Relaxed structures from a DFT study of the reaction CH3(g) + H* → CH4(g) (abstraction by a radical) at a surface C atom on H-covered diamond(001)-2×1

They can include metastable forms and reference structures, such as a clean host or a free molecule. Learned potentials proposed many of the starting structures, and made any amorphous part.

A slab (C112H32), relaxed in r2SCAN+rVV10 with the first 48 atoms held:
144
Lattice="10.0618 0 0 0 10.0618 0 0 0 22.5" pbc="T T F"
H 0 2.59 6
H 2.515 2.59 6
H 5.031 2.59 6
H 7.546 2.59 6
H 0 4.957 6
H 2.515 4.957 6
H 5.031 4.957 6
H 7.546 4.957 6
H 0 7.62 6
H 2.515 7.62 6
H 5.031 7.62 6
H 7.546 7.62 6
H 0 9.988 6
H 2.515 9.988 6
H 5.031 9.988 6
H 7.546 9.988 6
C 0 2.973 7.01
C 2.515 2.973 7.01
C 5.031 2.973 7.01
C 7.546 2.973 7.01
C 0 4.573 7.01
C 2.515 4.573 7.01
C 5.031 4.573 7.01
C 7.546 4.573 7.01
C 0 8.004 7.01
C 2.515 8.004 7.01
C 5.031 8.004 7.01
C 7.546 8.004 7.01
C 0 9.604 7.01
C 2.515 9.604 7.01
C 5.031 9.604 7.01
C 7.546 9.604 7.01
C 1.258 0 7.785
C 3.773 0 7.785
C 6.289 0 7.785
C 8.804 0 7.785
C 1.258 2.515 7.785
C 3.773 2.515 7.785
C 6.289 2.515 7.785
C 8.804 2.515 7.785
C 1.258 5.031 7.785
C 3.773 5.031 7.785
C 6.289 5.031 7.785
C 8.804 5.031 7.785
C 1.258 7.546 7.785
C 3.773 7.546 7.785
C 6.289 7.546 7.785
C 8.804 7.546 7.785
C 1.265 1.258 8.623
C 3.766 1.258 8.622
C 6.296 1.258 8.622
C 8.797 1.258 8.622
C 1.266 6.289 8.622
C 3.766 6.289 8.622
C 6.296 6.289 8.622
C 8.797 6.289 8.623
C 1.267 3.773 8.782
C 3.764 3.773 8.782
C 6.298 3.773 8.782
C 8.795 3.773 8.782
C 1.267 8.804 8.782
C 3.763 8.804 8.782
C 6.298 8.804 8.782
C 8.794 8.804 8.782
C 0 1.258 9.498
C 5.031 1.258 9.498
C 0 6.289 9.498
C 5.031 6.288 9.498
C 2.516 1.258 9.598
C 7.546 1.258 9.598
C 0 3.773 9.586
C 5.031 3.773 9.586
C 2.516 6.289 9.598
C 7.547 6.288 9.598
C 0 8.804 9.586
C 5.031 8.804 9.586
C 2.515 3.773 9.687
C 7.546 3.773 9.686
C 2.515 8.804 9.687
C 7.546 8.804 9.687
C 0 0.015 10.393
C 5.031 0.015 10.393
C 0 2.501 10.393
C 5.031 2.5 10.393
C 0 5.046 10.393
C 5.031 5.046 10.393
C 0 7.532 10.393
C 5.031 7.531 10.393
C 2.515 0.013 10.572
C 7.546 0.013 10.572
C 2.515 2.503 10.572
C 7.546 2.503 10.572
C 2.516 5.044 10.572
C 7.546 5.043 10.572
C 2.515 7.534 10.572
C 7.546 7.534 10.572
C 1.169 0.014 11.383
C 3.862 0.014 11.383
C 6.2 0.014 11.383
C 8.893 0.014 11.383
C 1.169 2.501 11.383
C 3.862 2.501 11.383
C 6.2 2.501 11.383
C 8.893 2.501 11.383
C 1.169 5.045 11.383
C 3.862 5.045 11.383
C 6.2 5.045 11.383
C 8.893 5.045 11.383
C 1.169 7.532 11.383
C 3.862 7.532 11.383
C 6.2 7.532 11.382
C 8.893 7.532 11.383
C 0.812 1.258 12.207
C 4.219 1.258 12.207
C 5.843 1.258 12.207
C 9.25 1.258 12.207
C 0.813 3.773 12.18
C 4.218 3.773 12.18
C 5.844 3.773 12.18
C 9.249 3.773 12.18
C 0.812 6.289 12.207
C 4.219 6.289 12.207
C 5.843 6.289 12.207
C 9.25 6.289 12.207
C 0.813 8.804 12.179
C 4.218 8.804 12.18
C 5.844 8.804 12.18
C 9.249 8.804 12.179
H 1.247 1.258 13.212
H 3.784 1.258 13.212
H 6.278 1.258 13.212
H 8.815 1.257 13.212
H 1.237 3.773 13.189
H 3.794 3.773 13.189
H 6.268 3.773 13.189
H 8.825 3.773 13.189
H 1.247 6.289 13.212
H 3.784 6.288 13.212
H 6.278 6.289 13.212
H 8.815 6.288 13.211
H 1.237 8.804 13.188
H 3.794 8.804 13.189
H 6.269 8.804 13.188
H 8.824 8.804 13.188

A slab (C112H31, net moment 1 μB), relaxed in r2SCAN+rVV10 with the first 48 atoms held:
143
Lattice="10.0618 0 0 0 10.0618 0 0 0 22.5" pbc="T T F"
H 0 2.59 6
H 2.515 2.59 6
H 5.031 2.59 6
H 7.546 2.59 6
H 0 4.957 6
H 2.515 4.957 6
H 5.031 4.957 6
H 7.546 4.957 6
H 0 7.62 6
H 2.515 7.62 6
H 5.031 7.62 6
H 7.546 7.62 6
H 0 9.988 6
H 2.515 9.988 6
H 5.031 9.988 6
H 7.546 9.988 6
C 0 2.973 7.01
C 2.515 2.973 7.01
C 5.031 2.973 7.01
C 7.546 2.973 7.01
C 0 4.573 7.01
C 2.515 4.573 7.01
C 5.031 4.573 7.01
C 7.546 4.573 7.01
C 0 8.004 7.01
C 2.515 8.004 7.01
C 5.031 8.004 7.01
C 7.546 8.004 7.01
C 0 9.604 7.01
C 2.515 9.604 7.01
C 5.031 9.604 7.01
C 7.546 9.604 7.01
C 1.258 0 7.785
C 3.773 0 7.785
C 6.289 0 7.785
C 8.804 0 7.785
C 1.258 2.515 7.785
C 3.773 2.515 7.785
C 6.289 2.515 7.785
C 8.804 2.515 7.785
C 1.258 5.031 7.785
C 3.773 5.031 7.785
C 6.289 5.031 7.785
C 8.804 5.031 7.785
C 1.258 7.546 7.785
C 3.773 7.546 7.785
C 6.289 7.546 7.785
C 8.804 7.546 7.785
C 1.265 1.258 8.623
C 3.765 1.258 8.622
C 6.297 1.258 8.622
C 8.797 1.258 8.622
C 1.265 6.289 8.623
C 3.765 6.289 8.622
C 6.297 6.289 8.622
C 8.797 6.289 8.622
C 1.267 3.773 8.782
C 3.763 3.773 8.783
C 6.299 3.773 8.782
C 8.794 3.773 8.783
C 1.267 8.804 8.783
C 3.763 8.804 8.783
C 6.298 8.804 8.783
C 8.795 8.804 8.782
C 0 1.258 9.498
C 5.031 1.256 9.497
C 0 6.289 9.498
C 5.031 6.29 9.497
C 2.515 1.258 9.598
C 7.547 1.258 9.598
C 0 3.773 9.586
C 5.032 3.773 9.585
C 2.515 6.289 9.598
C 7.547 6.289 9.598
C 0 8.804 9.586
C 5.031 8.804 9.586
C 2.515 3.773 9.687
C 7.547 3.773 9.687
C 2.516 8.804 9.687
C 7.546 8.804 9.687
C 0 0.015 10.393
C 5.031 0.014 10.393
C 0 2.501 10.393
C 5.035 2.498 10.39
C 0 5.046 10.393
C 5.035 5.048 10.39
C 0 7.532 10.393
C 5.031 7.532 10.393
C 2.515 0.013 10.573
C 7.547 0.012 10.572
C 2.513 2.502 10.572
C 7.547 2.503 10.574
C 2.513 5.044 10.572
C 7.547 5.044 10.574
C 2.515 7.534 10.573
C 7.547 7.534 10.572
C 1.168 0.014 11.383
C 3.862 0.015 11.383
C 6.2 0.014 11.383
C 8.893 0.014 11.383
C 1.167 2.501 11.382
C 3.852 2.502 11.39
C 6.201 2.498 11.384
C 8.894 2.501 11.383
C 1.167 5.045 11.382
C 3.852 5.044 11.39
C 6.201 5.048 11.384
C 8.894 5.045 11.383
C 1.169 7.532 11.383
C 3.862 7.532 11.383
C 6.2 7.532 11.383
C 8.893 7.532 11.383
C 4.245 3.773 12.104
C 0.812 1.258 12.207
C 4.22 1.256 12.212
C 5.843 1.257 12.208
C 9.25 1.258 12.207
C 0.815 3.773 12.18
C 5.834 3.773 12.18
C 9.25 3.773 12.181
C 0.812 6.288 12.207
C 4.22 6.29 12.212
C 5.843 6.29 12.208
C 9.25 6.289 12.207
C 0.813 8.804 12.18
C 4.218 8.804 12.18
C 5.844 8.804 12.18
C 9.249 8.804 12.18
H 1.248 1.259 13.211
H 3.789 1.255 13.217
H 6.278 1.257 13.212
H 8.816 1.258 13.212
H 1.247 3.773 13.185
H 6.242 3.773 13.196
H 8.826 3.773 13.19
H 1.248 6.287 13.211
H 3.789 6.292 13.216
H 6.278 6.289 13.212
H 8.816 6.289 13.212
H 1.237 8.804 13.189
H 3.794 8.804 13.189
H 6.268 8.804 13.188
H 8.825 8.804 13.189
